Relaxed point defects in AlGa2N3 (Cmc21)

Each is one defect in a periodic cell, named by the atoms that it adds and removes. Nearby atoms may have rearranged, and its site needn't be the most stable one. Unless it was free, the lattice is the bulk crystal's, which may come from another functional.

One Al vacancy (Al15Ga32N48, net moment 3 μB), relaxed in r2SCAN+rVV10:
95
Lattice="0 -10.9089 0 9.4518 5.4545 0 0 -16.3634 10.2287" pbc="T T T"
Ga 3.17 -9.068 0.02
Ga 1.584 -6.382 0.018
Al 4.737 -6.344 0.002
Al 0 -3.642 0
Ga 3.159 -3.644 0.003
Ga 6.282 -3.614 0.02
Ga 1.547 -0.938 0.018
Al 4.714 -0.89 0.002
Ga 7.868 -0.927 0.018
Ga 6.293 1.81 0.003
Ga 7.905 4.516 0.018
N 4.727 -6.316 1.893
N 0 -3.593 1.892
N 4.725 -0.862 1.893
N 1.539 -11.852 1.958
N 3.198 -9.106 1.96
N 6.262 -9.112 1.954
N 1.547 -6.377 1.959
N 7.913 -6.397 1.958
N 3.19 -3.657 1.954
N 6.254 -3.651 1.96
N 7.904 -0.923 1.959
N 0 -9.051 2.084
Ga 1.585 -10.006 2.542
Al 0 -7.252 2.547
Ga 7.866 -4.552 2.542
Al 0 -12.742 2.564
Ga 3.165 -12.723 2.56
Al 4.729 -10.011 2.562
Ga 7.883 -9.988 2.559
Ga 3.162 -7.263 2.568
Ga 6.286 -7.269 2.56
Al 4.723 -4.557 2.562
Ga 1.569 -4.533 2.559
Ga 6.289 -1.809 2.568
N 0 -7.308 4.447
N 1.539 -15.431 4.509
N 0 -12.773 4.451
N 3.192 -12.705 4.509
N 6.262 -12.705 4.515
N 1.546 -9.982 4.509
N 4.727 -10.046 4.451
N 7.912 -9.977 4.509
N 3.19 -7.251 4.515
N 6.259 -7.251 4.509
N 4.725 -4.591 4.451
N 7.905 -4.528 4.509
Ga 1.567 -17.278 5.114
Ga 6.29 -14.552 5.119
Al 0 -14.536 5.105
Ga 3.162 -14.549 5.114
Ga 1.57 -11.825 5.111
Al 4.726 -11.805 5.12
Ga 7.884 -11.824 5.114
Al 0 -9.081 5.095
Ga 3.162 -9.098 5.119
Ga 6.29 -9.095 5.114
Al 4.725 -6.351 5.12
Ga 7.882 -6.371 5.111
N 0 -19.96 6.996
N 4.722 -17.224 7.01
N 0 -14.504 6.996
N 4.729 -11.77 7.01
N 3.189 -20.021 7.07
N 1.534 -17.295 7.061
N 7.91 -17.297 7.058
N 3.187 -14.561 7.061
N 6.263 -14.566 7.07
N 1.542 -11.843 7.058
N 7.918 -11.841 7.061
N 6.264 -9.107 7.061
Ga 1.565 -20.908 7.67
Al 0 -18.198 7.665
Ga 3.155 -18.173 7.674
Ga 6.29 -18.173 7.673
Al 4.721 -15.461 7.674
Ga 7.887 -15.453 7.67
Ga 1.553 -15.44 7.658
Al 0 -12.749 7.652
Ga 3.162 -12.718 7.673
Ga 6.297 -12.719 7.674
Al 4.731 -10.007 7.674
Ga 7.898 -9.986 7.658
N 0 -23.511 9.513
N 3.201 -23.605 9.625
N 7.759 -20.977 9.567
N 1.543 -20.89 9.624
N 4.724 -20.947 9.565
N 0 -18.244 9.56
N 3.185 -18.165 9.626
N 6.251 -18.151 9.625
N 1.693 -15.522 9.567
N 4.728 -15.492 9.565
N 7.908 -15.436 9.624
N 6.267 -12.71 9.626
